Relaxed structures: amorphous SiO2/HfO2 with an oxide layer of 75% Na and 25% Ba

Each slab has the added oxide between SiO2 below and HfO2 above. Learned potentials melted, quenched and relaxed it. DFT then relaxed only its middle, for up to 12 steps.

A slab (Ba2Hf24Na6O101Si24), relaxed in r2SCAN:
157
Lattice="10.5 0 0 0 10.5 0 0 0 28" pbc="T T F"
O 4.412 6.795 5.161
O 7.144 5.593 5.262
O 6.762 8.245 5.301
O 9.366 8.758 5.309
O 7.743 0.365 5.495
O 1.712 7.989 5.491
O 9.973 4.476 5.744
O 1.966 5.513 5.697
Si 6.051 6.814 5.676
Si 2.872 6.86 5.882
Si 7.913 9.271 5.89
O 7.751 3.126 6.04
Si 8.308 4.665 6.066
Si 0.274 8.526 6.129
O 5.55 1.588 6.171
Si 7.18 1.645 6.37
Si 0.908 4.649 6.603
O 0.64 10.018 6.62
O 3.124 0.401 6.721
O 1.903 3.441 7.126
Si 4.538 0.977 7.289
O 5.881 6.712 7.288
O 10.245 7.582 7.329
O 8.402 5.485 7.463
O 3.268 7.054 7.459
O 7.734 9.245 7.538
Si 1.796 0.036 7.591
O 4.245 4.676 7.664
O 7.498 1.3 7.948
O 0.429 5.288 8.035
Si 4.544 6.226 8.046
Si 3.195 3.532 8.138
Si 9.655 6.299 8.114
O 5.365 10.351 8.139
O 4.045 2.17 8.246
O 1.057 1.199 8.486
Si 6.973 10.341 8.497
O 2.264 9.379 8.637
O 4.752 6.382 9.625
O 2.812 3.939 9.703
O 9.404 6.483 9.677
Si 0.55 1.252 10.034
O 9.437 1.146 10.137
O 7.178 10.326 10.091
O 7.042 7.474 10.239
O 9.283 8.977 10.344
Si 2.187 9.226 10.268
Si 8.617 7.521 10.595
Si 5.999 6.265 10.713
O 3.675 9.732 10.742
O 0.903 2.636 10.843
Si 8.645 10.412 10.828
O 1.166 10.461 10.78
O 6.625 4.855 10.961
O 1.696 7.909 10.96
Si 2.445 3.146 11.094
Na 3.005 6.154 11.053
O 3.3 1.823 11.32
Si 3.795 0.365 11.891
Na 8.777 3.955 11.995
O 5.248 6.995 11.997
Na 6.246 9.127 12.065
Na 6.027 2.842 12.193
O 8.792 7.223 12.162
O 5.298 0.588 12.317
O 2.693 4.203 12.324
Na 0.118 8.92 12.414
O 8.607 10.427 12.407
O 2.873 10.281 13.141
O 8.062 2.457 13.607
Si 8.463 6.477 13.598
Si 5.483 6.738 13.618
O 9.429 5.239 13.743
O 6.907 5.883 13.669
Si 3.51 4.313 13.858
O 4.607 3.197 13.973
O 4.179 5.823 13.954
O 0.405 0.036 14.14
Hf 8.977 0.928 14.292
Na 0.86 6.114 14.316
O 5.78 8.112 14.374
Si 1.907 10.035 14.464
O 8.607 7.613 14.717
Ba 5.143 0.736 14.774
O 2.295 4.401 14.936
O 1.944 8.463 15.013
O 7.623 10.364 15.172
O 2.672 0.502 15.529
Ba 7.555 4.135 15.689
Hf 7.289 8.064 16.169
O 8.973 1.821 16.305
O 5.994 6.494 16.59
O 0.667 6.098 16.715
O 6.172 2.188 16.807
O 0.851 2.648 16.84
Hf 1.966 4.411 16.939
O 6.001 9.639 16.874
Hf 1.869 7.821 17.004
Hf 7.543 0.647 17.192
O 1.099 9.743 17.153
Hf 2.129 1.145 17.309
O 3.354 2.995 17.391
O 8.457 6.832 17.393
O 8.575 9.323 17.352
O 3.166 5.92 17.477
O 3.533 8.321 17.916
O 8.834 4.218 18.112
Hf 5.011 6.252 18.236
Hf 9.934 2.624 18.317
Hf 9.846 5.971 18.341
O 3.731 0.744 18.399
Hf 5.022 2.505 18.385
Hf 4.915 9.58 18.508
Hf 10.106 9.753 18.484
O 8.857 0.945 18.738
O 0.857 4.34 18.833
O 5.696 4.4 18.794
O 0.568 7.825 18.778
O 0.866 0.967 18.935
O 6.195 0.809 18.958
O 6.002 7.874 18.991
O 10.107 2.619 20.547
O 10.106 6.117 20.547
O 10.105 9.618 20.547
O 4.853 2.62 20.572
O 4.852 6.119 20.57
O 4.852 9.619 20.571
O 2.135 2.612 20.757
O 7.38 2.621 20.755
O 2.134 6.114 20.754
O 7.379 6.119 20.756
O 2.135 9.614 20.757
O 7.377 9.62 20.757
Hf 1.02 0.863 21.035
Hf 1.02 4.363 21.032
Hf 1.02 7.864 21.033
Hf 6.265 0.87 21.052
Hf 6.265 4.369 21.053
Hf 6.265 7.868 21.053
Hf 8.857 2.618 22.135
Hf 8.857 6.117 22.135
Hf 8.856 9.618 22.135
Hf 3.6 2.613 22.154
Hf 3.599 6.113 22.152
Hf 3.6 9.613 22.154
O 4.895 0.867 22.527
O 10.148 0.868 22.503
O 4.896 4.367 22.529
O 10.151 4.365 22.503
O 4.896 7.865 22.528
O 10.149 7.869 22.502
O 2.452 0.863 22.575
O 7.709 0.871 22.57
O 2.452 4.363 22.57
O 7.711 4.37 22.571
O 2.452 7.863 22.571
O 7.71 7.868 22.569

A slab (Ba2Hf24Na6O101Si24), relaxed in r2SCAN:
157
Lattice="10.5 0 0 0 10.5 0 0 0 28" pbc="T T F"
O 4.008 6.889 5.228
O 0.987 2.714 5.366
O 1.86 5.415 5.355
O 1.375 8.033 5.412
O 0.278 0.039 5.559
O 5.607 4.732 5.599
O 6.736 7.254 5.613
Si 2.464 6.873 5.825
O 9.162 8.438 5.766
O 5.872 1.86 5.949
Si 5.41 6.345 5.923
Si 0.933 4.253 5.988
O 9.908 4.815 6.093
Si 0.179 8.973 6.065
Si 1.073 1.298 6.218
O 6.916 9.828 6.212
O 2.594 0.757 6.439
Si 6.163 3.413 6.416
O 7.766 3.491 6.434
Si 7.649 8.38 6.404
Si 6.219 0.589 6.946
Si 8.824 4.387 7.234
O 2.664 7.051 7.445
O 1.383 4.031 7.517
O 5.21 6.527 7.521
O 4.829 0.07 7.642
O 0.527 1.597 7.748
O 0.377 8.959 7.664
Si 3.307 0.58 7.894
O 5.564 3.476 7.917
O 8.032 5.595 7.914
O 7.77 8.082 8.014
O 7.292 1.156 8.059
Na 0.636 6.184 8.282
Si 3.836 6.4 8.372
O 3.392 2.081 8.517
Si 0.557 3.048 8.496
O 9.531 3.603 8.474
O 3.46 4.846 8.495
Si 4.21 3.451 8.78
O 2.446 10.055 8.856
Si 7.943 6.808 8.99
Si 1.071 9.233 9.115
Si 7.296 1.516 9.675
O 4.093 7.239 9.694
O 9.346 6.934 9.78
O 1.29 7.769 9.807
O 1.173 3.05 9.981
O 6.726 6.599 10.009
O 8.774 1.062 10.232
O 7.026 2.948 10.189
O 0.149 9.931 10.207
O 6.244 0.342 10.265
O 4.451 3.509 10.371
O 0.711 5.463 10.591
Si 5.337 7.042 10.736
Si 0.172 6.989 10.785
Si 9.356 10.371 11.131
Si 1.193 4.074 11.277
O 8.105 9.265 11.266
O 5.626 8.463 11.411
Si 6.553 9.803 11.447
O 4.861 5.844 11.679
Si 4.269 4.313 11.76
O 2.639 4.324 11.942
O 10.473 7.546 12.224
Na 6.966 2.582 12.399
O 0.181 3.575 12.398
O 9.869 0.161 12.587
O 6.311 0.04 12.868
Na 8.252 7.352 12.872
O 5.01 3.668 13.021
Ba 1.63 9.613 13.142
O 3.928 8.485 13.627
O 8.712 2.621 13.922
Si 10.295 3.045 13.901
O 0.832 1.881 14.366
O 3.555 0.499 14.465
O 7.068 8.389 14.538
Hf 5.261 9.881 14.47
O 6.932 5.42 14.692
O 3.908 6.073 14.678
Ba 8.751 0.074 14.971
Hf 4.991 4.335 14.984
O 10.214 4.288 14.975
Si 3.616 7.614 14.956
O 3.143 3.648 15.268
Na 1.696 5.426 15.279
O 2.119 7.98 15.478
Hf 2.549 1.841 15.585
Hf 8.175 3.907 15.57
O 6.312 3.026 15.784
O 6.295 0.263 15.883
Hf 6.626 7.095 15.909
O 4.82 8.197 15.957
O 10.192 9.053 16.651
O 8.585 2.359 16.826
O 4.165 1.648 16.872
O 5.321 5.38 16.882
O 8.192 5.241 17.091
O 1.381 1.616 17.242
Hf 6.364 1.474 17.446
O 7.522 7.777 17.531
Hf 1.444 8.384 17.493
O 2.333 6.463 17.691
O 2.653 9.824 18.018
O 8.024 0.276 18.076
Na 10.394 5.385 18.067
Hf 9.948 1.729 18.209
Na 4.765 8.816 18.227
Hf 9.01 8.979 18.332
Hf 3.71 5.272 18.363
Hf 3.2 1.33 18.531
O 3.106 3.463 18.495
Hf 6.8 5.291 18.491
O 0.024 7.495 18.737
O 5.216 0.447 18.796
O 6.044 3.52 18.758
O 10.472 3.421 18.903
O 5.345 6.666 18.918
O 0.011 10.407 18.906
O 3.977 1.771 20.484
O 9.227 1.775 20.473
O 3.976 5.271 20.484
O 9.23 5.277 20.47
O 3.973 8.778 20.485
O 9.227 8.785 20.47
O 1.258 1.776 20.675
O 6.505 1.773 20.678
O 1.259 5.273 20.672
O 6.505 5.276 20.67
O 1.256 8.777 20.677
O 6.502 8.776 20.671
Hf 0.142 0.027 20.957
Hf 5.388 0.024 20.967
Hf 0.144 3.523 20.955
Hf 5.391 3.524 20.964
Hf 0.146 7.025 20.953
Hf 5.39 7.025 20.965
Hf 2.728 1.772 22.07
Hf 7.982 1.773 22.06
Hf 2.727 5.27 22.068
Hf 7.981 5.276 22.055
Hf 2.726 8.774 22.071
Hf 7.979 8.776 22.056
O 4.024 0.023 22.445
O 9.276 0.027 22.433
O 4.025 3.52 22.44
O 9.275 3.526 22.426
O 4.025 7.023 22.44
O 9.277 7.028 22.423
O 1.58 0.025 22.491
O 6.834 0.023 22.489
O 1.58 3.525 22.491
O 6.835 3.528 22.486
O 1.583 7.022 22.486
O 6.836 7.027 22.484

A slab (Ba2Hf24Na6O101Si24), relaxed in r2SCAN:
157
Lattice="10.5 0 0 0 10.5 0 0 0 29" pbc="T T F"
O 7.545 0.778 5.405
O 10.329 0.141 5.521
O 1.851 8.677 5.633
O 4.796 1.503 5.749
O 2.276 0.732 5.899
O 6.737 3.185 5.917
O 2.401 5.958 5.851
Si 8.825 0.057 6.133
O 4.416 7.71 6.134
O 8.548 8.969 6.128
Si 6.364 1.635 6.162
Si 1.202 10.078 6.226
O 6.147 5.694 6.329
Si 2.773 7.508 6.286
O 2.776 3.269 6.409
Si 3.366 1.736 6.516
Si 2.027 4.667 6.819
O 0.393 4.509 6.865
Si 6.69 4.343 7.029
O 9.346 6.672 7.069
Si 5.548 6.995 7.09
Si 8.456 7.984 7.394
O 8.212 4.478 7.572
O 6.854 7.806 7.602
O 8.913 0.657 7.665
O 6.475 1.238 7.744
Si 9.656 5.201 7.68
O 0.888 9.844 7.817
O 2.497 7.604 7.886
O 3.584 1.217 8.031
O 5.593 3.934 8.172
O 2.55 5.073 8.307
O 4.798 6.534 8.451
Si 7.773 1.135 8.728
O 9.142 8.653 8.699
Si 3.217 6.475 8.797
Si 0.05 9.358 9.119
O 10.115 5.268 9.228
O 8.337 2.495 9.356
Si 4.183 1.05 9.547
O 7.305 10.362 9.549
Si 5.484 3.635 9.784
O 5.447 2.029 9.936
O 0.971 8.427 10.039
O 4.812 10.19 10.229
O 9.862 10.467 10.259
O 2.96 1.678 10.409
O 2.937 6.758 10.364
O 4.101 4.134 10.483
O 6.168 7.953 10.643
Si 6.377 9.478 10.551
O 1.428 3.841 10.694
O 6.785 4.028 10.718
Si 0.17 4.849 10.69
Si 8.185 3.153 10.833
Si 1.625 7.421 11.105
Si 2.848 3.164 11.156
O 9.365 4.127 11.354
O 0.575 6.227 11.454
Si 8.875 0.241 11.614
Na 4.953 6.503 11.68
O 8.233 1.824 11.757
O 7.37 9.943 11.875
O 2.131 8.215 12.391
O 3.066 2.859 12.675
O 9.707 0.029 12.933
Ba 4.989 1.17 12.924
Na 1.241 0.918 13.606
Si 2.859 8.579 13.815
Na 8.765 8.699 13.793
O 4.181 7.566 13.949
O 3.239 10.106 13.949
O 2.607 5.553 13.98
Na 8.566 1.63 14.398
O 6.266 2.309 14.709
O 5.188 5.06 14.73
Si 3.978 6.088 14.704
O 10.088 6.959 14.923
O 1.75 8.222 14.985
O 0.319 4.205 15.195
Na 8.652 5.057 15.522
Hf 1.333 5.854 15.457
O 0.006 1.524 15.708
O 3.099 2.461 15.769
Si 0.258 8.216 15.759
O 9.915 9.525 15.753
Hf 4.989 3.189 15.885
O 3.366 6.38 16.193
Na 3.346 0.115 16.444
Hf 1.252 2.877 16.39
O 0.647 7.425 17.142
O 1.627 4.832 17.328
Hf 9.878 0.447 17.37
O 5.495 2.021 17.426
O 4.947 4.414 17.535
O 8.204 9.843 17.67
O 5.051 9.883 17.676
O 8.84 5.011 17.786
O 1.338 10.21 17.803
O 8.448 1.9 17.905
O 0.602 2.195 18.184
Hf 3.793 5.917 18.211
Hf 6.699 0.54 18.267
Hf 0.07 5.473 18.519
O 5.322 7.1 18.616
O 2.831 7.567 18.924
Ba 7.81 7.498 19.121
O 3.328 1.986 19.2
Hf 1.158 8.596 19.205
Hf 4.594 8.84 19.248
Hf 4.943 3.161 19.26
Hf 8.202 3.392 19.309
Hf 1.648 1.143 19.524
O 10.348 7.112 19.548
O 6.624 1.996 19.713
O 3.456 4.702 19.737
O 6.656 4.558 19.757
O 6.405 9.705 19.818
O 10.391 10.201 19.771
O 10.04 4.216 19.889
O 2.858 9.921 19.86
O 1.349 3.277 21.462
O 4.85 3.277 21.46
O 8.353 3.279 21.458
O 1.342 8.529 21.455
O 4.851 8.527 21.455
O 8.361 8.529 21.455
O 1.349 0.556 21.649
O 8.352 0.556 21.646
O 8.35 5.805 21.647
O 4.851 0.552 21.651
O 1.348 5.803 21.651
O 4.849 5.802 21.652
Hf 3.097 4.688 21.945
Hf 6.6 4.689 21.942
Hf 10.098 4.686 21.942
Hf 3.098 9.942 21.938
Hf 6.603 9.94 21.936
Hf 10.101 9.937 21.94
Hf 1.349 2.022 23.044
Hf 4.851 2.024 23.041
Hf 8.352 2.022 23.04
Hf 1.347 7.276 23.039
Hf 4.85 7.275 23.038
Hf 8.352 7.275 23.038
O 3.1 3.317 23.418
O 6.602 3.317 23.413
O 10.096 3.315 23.416
O 3.096 8.568 23.406
O 6.603 8.567 23.407
O 10.101 8.566 23.418
O 3.1 0.876 23.466
O 6.601 0.875 23.465
O 10.1 0.872 23.467
O 3.098 6.128 23.467
O 6.6 6.127 23.465
O 10.097 6.123 23.467

A slab (Ba2Hf24Na6O101Si24), relaxed in r2SCAN:
157
Lattice="10.5 0 0 0 10.5 0 0 0 29" pbc="T T F"
O 3.939 5.173 5.498
O 6.318 6.711 5.475
O 1.421 1.264 5.729
O 8.316 8.392 5.654
O 9.181 1.003 5.795
O 1.202 4.577 5.793
O 3.978 0.631 5.93
O 0.269 9.429 5.93
O 8.992 4.563 5.992
O 10.44 6.802 6.001
O 5.67 9.144 5.962
O 6.534 1.057 6.154
Si 5.37 5.598 6.167
Si 6.825 8.054 6.236
Si 0.126 0.5 6.312
O 6.305 4.277 6.323
Si 2.709 4.539 6.386
Si 9.786 8.22 6.36
Si 10.389 5.257 6.474
Si 5.329 0.082 6.604
Si 2.78 1.459 6.598
O 3.137 3.019 6.683
Si 7.97 1.132 6.877
Si 7.769 4.099 6.981
O 8.038 2.604 7.512
O 4.993 6.322 7.567
O 2.613 5.385 7.77
O 0.086 0.824 7.925
O 7.034 8.044 7.865
O 9.595 8.329 7.975
O 8.042 10.459 7.988
O 2.591 0.856 8.099
O 10.423 5.112 8.108
O 5.168 0.045 8.227
O 7.86 4.992 8.331
Si 3.793 6.082 8.61
Si 8.206 8.943 8.554
Si 1.27 0.757 9.026
O 3.177 7.58 9.146
Si 9.235 4.966 9.2
O 1.226 9.57 9.221
Na 8.966 1.614 9.603
Si 5.611 0.356 9.798
O 4.39 5.565 9.981
Si 1.99 8.375 10.04
O 6.842 1.285 10.104
O 9.542 3.72 10.147
O 8.839 6.19 10.244
O 8.32 8.997 10.157
O 1.151 1.329 10.492
O 5.781 9.352 10.522
O 4.315 0.917 10.607
O 1.185 7.226 10.792
O 4.036 3.39 11.029
O 6.603 4.712 11.059
Si 4.958 4.729 11.23
Si 7.138 8.902 11.317
O 2.566 9.426 11.264
Si 7.72 5.899 11.415
Na 4.375 7.678 11.508
O 6.866 7.282 11.578
Na 7.692 2.77 11.656
Si 1.676 0.257 11.775
Si 4.015 1.95 11.792
Na 10.055 8.386 11.884
Ba 0.868 4.905 11.964
O 2.672 1.351 12.476
O 4.609 5.39 12.634
O 0.413 10.367 12.606
O 8.587 5.47 12.698
O 7.518 9.623 12.652
O 4.98 2.26 13.071
Na 6.349 0.643 13.726
O 8.118 2.216 13.764
O 2.624 4.186 13.809
O 9.62 7.807 14.024
Hf 4.596 3.897 14.193
O 6.551 4.484 14.273
Hf 9.042 6.125 14.596
O 0.326 5.289 14.714
Ba 9.341 10.269 14.65
Si 7.514 3.268 14.786
Hf 1.987 4.739 15.617
O 8.632 3.985 15.731
O 3.083 6.341 15.714
Na 6.223 8.201 15.668
O 6.435 2.489 15.762
O 6.651 10.357 15.831
O 3.687 3.432 15.957
O 8.056 6.881 16.196
Si 6.533 1.157 16.731
O 0.073 2.228 17.322
O 4.767 8.195 17.387
O 8.051 1.319 17.517
Hf 9.128 3.57 17.633
O 5.032 5.112 17.608
O 9.983 5.474 17.618
Hf 3.654 6.558 17.602
O 9.171 9.246 17.559
O 5.29 1.431 17.713
O 2.221 4.869 17.794
Hf 4.155 3.045 17.95
Hf 8.82 7.289 17.961
Si 8.542 10.48 18.442
O 7.586 4.06 18.737
O 1.444 10.305 18.712
O 2.601 2.332 18.799
O 2.052 7.241 18.789
O 7.131 7.087 18.925
O 7.15 9.949 19.013
Hf 0.816 1.689 19.062
Hf 5.643 8.717 19.111
Hf 0.789 5.461 19.176
Hf 6.149 5.226 19.284
O 10.318 3.619 19.549
O 9.586 0.432 19.585
O 4.124 9.928 19.645
O 4.808 3.725 19.729
O 4.626 6.939 19.711
O 9.995 6.961 19.683
Hf 2.291 8.982 19.685
O 0.715 1.758 21.336
O 5.965 1.759 21.338
O 0.715 5.267 21.334
O 5.965 5.264 21.338
O 0.717 8.765 21.335
O 5.966 8.765 21.338
O 3.438 1.768 21.532
O 8.687 1.769 21.532
O 3.438 5.267 21.533
O 8.687 5.268 21.53
O 3.438 8.767 21.531
O 8.689 8.766 21.531
Hf 4.553 0.017 21.821
Hf 9.803 0.018 21.819
Hf 4.552 3.518 21.825
Hf 9.801 3.519 21.821
Hf 4.553 7.019 21.822
Hf 9.803 7.018 21.819
Hf 1.967 1.765 22.921
Hf 7.218 1.765 22.922
Hf 1.966 5.267 22.92
Hf 7.218 5.267 22.923
Hf 1.967 8.766 22.92
Hf 7.219 8.766 22.922
O 0.674 0.017 23.292
O 3.115 0.017 23.345
O 5.925 0.018 23.294
O 8.366 0.016 23.345
O 0.675 3.519 23.29
O 3.115 3.517 23.348
O 5.925 3.517 23.296
O 8.366 3.518 23.348
O 0.674 7.019 23.292
O 3.115 7.016 23.346
O 5.925 7.021 23.294
O 8.366 7.015 23.346

A slab (Ba2Hf24Na6O101Si24), relaxed in r2SCAN:
157
Lattice="10.5 0 0 0 10.5 0 0 0 29" pbc="T T F"
O 1.486 5.811 5.317
O 1.448 0.438 5.611
O 2.027 2.975 5.573
O 0.643 8.482 5.673
O 9.312 0.175 5.992
O 3.98 1.221 5.988
Si 1.259 4.335 6.03
O 10.128 4.132 6.07
O 6.756 0.891 6.154
Si 1.515 7.2 6.226
O 5.111 9.277 6.235
Si 0.287 9.986 6.233
Si 2.407 1.551 6.307
O 3.102 7.544 6.44
Si 5.26 0.381 6.559
Si 8.188 0.898 6.966
Si 4.492 8.036 7.118
O 7.865 5.227 7.247
O 8.543 2.497 7.293
Si 9.067 4.085 7.325
O 5.612 6.841 7.314
O 1.867 4.511 7.533
O 0.76 6.857 7.632
O 2.063 1.444 7.937
O 0.387 9.993 7.856
Si 6.961 6.324 8.112
O 5.217 0.581 8.16
O 8.077 10.421 8.311
Si 0.943 5.465 8.453
O 7.754 7.709 8.545
O 10.018 4.666 8.576
O 4.125 8.691 8.575
O 5.345 3.285 8.775
Si 0.948 0.635 8.857
Na 3.272 3.245 9.309
Si 7.741 9.156 9.269
Si 4.861 9.972 9.268
O 10.322 1.681 9.42
O 6.675 5.465 9.469
O 7.844 2.968 9.835
Si 6.399 3.843 9.759
O 1.648 5.77 9.847
O 6.261 9.382 9.884
O 1.567 10.293 10.084
O 4.2 0.23 10.497
Si 9.197 2.346 10.45
O 8.845 9.193 10.46
O 9.925 3.614 11.179
O 5.872 3.746 11.344
O 2.737 2.334 11.373
Si 1.665 6.355 11.353
O 1.825 7.979 11.422
O 8.886 1.139 11.542
Si 1.589 9.584 11.53
Si 3.611 1.085 11.732
Si 9.07 10.008 11.851
O 3.012 5.686 11.96
O 0.344 5.846 12.124
Si 9.502 4.872 12.198
O 8.171 5.686 12.202
O 0.17 9.818 12.287
O 2.703 10.366 12.47
O 4.877 1.592 12.746
Na 1.065 2.875 12.721
Si 5.558 3.122 12.757
O 8.206 9.48 13.07
Si 3.426 5.291 13.47
O 9.548 3.925 13.57
O 4.54 4.096 13.599
O 6.893 2.997 13.707
Ba 7.013 7.181 13.924
Na 7.48 0.735 14.094
O 2.042 4.601 14.082
O 4.025 6.579 14.203
Si 8.26 3.552 14.52
Na 0.667 9.256 14.563
O 8.715 2.214 15.3
O 10.478 6.123 15.348
O 7.929 4.844 15.432
Si 1.249 5.125 15.419
O 5.321 8.946 15.463
Ba 4.222 0.601 15.676
Hf 3.992 7.588 16.023
O 2.482 9.07 16.017
O 0.565 0.501 16.056
O 2.428 5.89 16.215
O 0.619 3.906 16.34
Na 4.883 4.393 16.344
O 5.506 6.445 16.717
Hf 10.045 2.038 16.916
Hf 9.378 5.365 16.936
O 8.406 7.024 17.6
Na 7.014 9.59 17.607
Hf 1.514 10.056 17.562
O 8.872 3.591 17.734
O 8.562 0.879 17.817
O 3.136 0.559 17.922
O 5.765 1.023 17.904
O 3.141 7.456 18.019
O 3.389 4.182 18.09
O 6.216 4.19 18.23
Hf 2.163 5.702 18.297
Hf 6.601 6.288 18.448
O 0.173 6.05 18.47
O 0.53 1.277 18.554
Hf 7.157 2.397 18.555
O 5.863 8.159 18.83
O 0.211 9.105 18.819
Hf 9.536 0.447 19.631
Hf 4.295 0.845 19.562
Hf 9.461 7.525 19.558
Hf 4.573 4.006 19.707
Hf 4.208 7.675 19.733
O 5.322 5.896 19.924
O 5.721 2.365 20.013
O 8.112 6.15 20.007
O 8.419 9.263 20.02
O 8.366 2.047 20.102
O 3.185 2.37 20.115
O 2.838 5.944 20.132
O 3.385 9.484 20.104
O 4.29 0.606 21.769
O 9.537 0.616 21.757
O 4.294 4.109 21.767
O 9.539 4.113 21.761
O 4.294 7.601 21.772
O 9.541 7.61 21.762
O 1.763 0.601 21.953
O 7.01 0.616 21.961
O 1.764 4.101 21.955
O 7.012 4.118 21.966
O 1.768 7.6 21.96
O 7.012 7.613 21.964
Hf 2.88 2.353 22.247
Hf 8.125 2.366 22.246
Hf 8.127 5.865 22.25
Hf 8.125 9.365 22.244
Hf 2.882 5.849 22.25
Hf 2.88 9.352 22.252
Hf 0.29 0.604 23.341
Hf 0.291 4.102 23.345
Hf 0.292 7.602 23.346
Hf 5.542 0.611 23.355
Hf 5.541 4.111 23.357
Hf 5.543 7.609 23.359
O 4.247 2.361 23.724
O 9.498 2.361 23.717
O 4.244 5.853 23.732
O 9.496 5.859 23.723
O 4.244 9.358 23.73
O 9.494 9.365 23.715
O 1.439 2.35 23.768
O 6.69 2.362 23.777
O 1.437 5.849 23.769
O 6.689 5.865 23.783
O 1.435 9.351 23.769
O 6.687 9.363 23.774

A slab (Ba2Hf24Na6O101Si24), relaxed in r2SCAN:
157
Lattice="10.5 0 0 0 10.5 0 0 0 28" pbc="T T F"
O 3.78 10.468 5.028
O 1.109 0.936 5.106
O 9.047 0.356 5.317
O 6.567 9.819 5.286
O 8.426 7.992 5.445
Si 2.573 0.771 5.787
Si 8.095 9.594 5.819
Si 10.237 1.318 5.941
O 6.473 6.124 5.943
O 10.096 2.97 5.952
Si 5.128 10.182 5.952
O 3.135 2.263 6.126
O 8.878 5.301 6.19
Si 7.968 6.648 6.301
O 5.051 3.951 6.471
O 5.435 1.147 6.634
O 4.681 8.892 6.837
Si 4.541 2.48 6.922
Si 9.962 4.317 6.914
Si 5.628 5.337 7.094
O 0.673 5.413 7.193
O 2.347 10.496 7.223
O 8.275 9.634 7.431
O 10.433 0.871 7.496
O 2.32 7.533 7.612
O 4.578 6.407 7.702
O 7.896 7.128 7.87
Si 3.906 7.888 7.851
Si 0.96 6.769 8.087
O 10.276 7.886 8.075
Si 1.273 0.52 8.327
O 6.603 4.826 8.293
O 9.624 3.639 8.361
Si 8.754 8.41 8.383
O 4.354 2.448 8.528
O 1.839 1.863 9.035
O 4.163 8.521 9.323
O 1.092 9.911 9.483
Si 3.143 2.637 9.572
O 1.064 6.238 9.604
O 2.76 4.179 9.747
Si 9.206 2.894 9.766
Si 6.92 4.8 9.877
O 8.482 8.826 9.888
O 9.209 1.348 10.006
Na 6.996 0.859 10.089
O 7.626 3.356 10.125
Si 2.227 5.521 10.453
O 7.979 5.907 10.482
O 3.428 6.528 10.72
O 5.581 5.012 10.759
O 3.735 2.011 10.933
O 10.16 3.604 10.891
Si 3.872 8.258 10.931
Si 1.218 9.704 11.082
O 2.233 8.479 11.386
Si 8.711 9.132 11.453
O 4.309 9.931 11.483
O 1.857 0.494 11.824
O 10.281 9.474 11.785
Si 3.464 0.735 11.903
O 1.529 5.121 11.885
O 5.104 7.593 11.921
O 7.696 10.193 12.025
Si 5.278 5.921 12.108
Si 8.191 6.203 12.077
Si 0.128 4.328 12.237
O 8.474 7.768 12.307
O 9.444 5.381 12.667
O 6.805 5.864 12.858
Na 2.59 6.814 13.029
Ba 8.9 1.566 13.238
O 4.28 5.323 13.173
O 3.751 1.293 13.382
Na 2.84 3.546 13.427
O 0.392 3.413 13.501
O 6.328 1.571 14.014
Ba 6.434 9.181 14.185
Si 4.848 1.573 14.606
O 1.296 7.279 14.583
Na 5.683 4.749 14.893
Na 0.225 5.277 14.98
O 9.173 10.201 15.131
O 9.092 6.994 15.224
Hf 10.452 8.475 15.167
O 4.266 2.928 15.301
O 4.627 0.332 15.63
Na 3.032 6.801 16.343
O 1.558 9.222 16.445
O 1.845 4.775 16.557
O 7.234 4.955 16.641
O 7.264 1.577 16.772
O 7.281 8.709 16.769
O 4.529 5.074 16.873
O 4.476 8.497 16.869
O 2.47 1.553 16.969
Hf 3.258 3.499 17.03
Hf 3.293 10.107 17.018
O 9.764 8.496 17.103
Hf 8.317 3.31 17.154
Hf 8.572 6.712 17.15
Hf 8.586 10.337 17.171
O 9.841 1.908 17.32
O 9.711 4.843 17.26
Hf 0.898 5.24 18.328
Hf 5.805 5.175 18.341
O 1.897 6.937 18.313
Hf 5.865 8.506 18.296
Hf 0.998 1.442 18.398
Hf 0.805 8.579 18.428
Hf 6.072 1.478 18.472
O 7.084 6.801 18.474
O 4.626 3.164 18.675
O 1.665 3.352 18.705
O 7.184 10.333 18.709
O 4.645 10.463 18.666
O 7.314 3.285 18.792
O 2.04 10.19 18.754
O 9.935 10.335 18.8
O 4.69 6.799 18.944
O 9.875 6.786 18.855
O 0.493 1.556 20.492
O 5.746 1.557 20.498
O 0.496 5.053 20.49
O 5.745 5.058 20.499
O 0.495 8.554 20.492
O 5.748 8.554 20.497
O 3.22 1.559 20.694
O 8.466 1.558 20.686
O 3.218 5.06 20.693
O 8.468 5.06 20.685
O 3.218 8.561 20.694
O 8.47 8.558 20.686
Hf 4.334 3.311 20.983
Hf 9.582 3.308 20.972
Hf 4.332 6.811 20.984
Hf 9.584 6.809 20.973
Hf 4.334 10.309 20.985
Hf 9.583 10.309 20.974
Hf 1.747 1.558 22.078
Hf 7 1.556 22.08
Hf 1.746 5.056 22.079
Hf 7.001 5.059 22.08
Hf 1.745 8.557 22.08
Hf 7.002 8.555 22.08
O 0.453 3.309 22.446
O 0.453 6.808 22.447
O 0.454 10.308 22.447
O 2.894 3.309 22.506
O 5.707 3.311 22.455
O 8.147 3.309 22.498
O 2.892 6.809 22.507
O 5.706 6.813 22.454
O 8.149 6.807 22.503
O 2.894 10.309 22.509
O 5.708 10.307 22.455
O 8.149 10.307 22.501
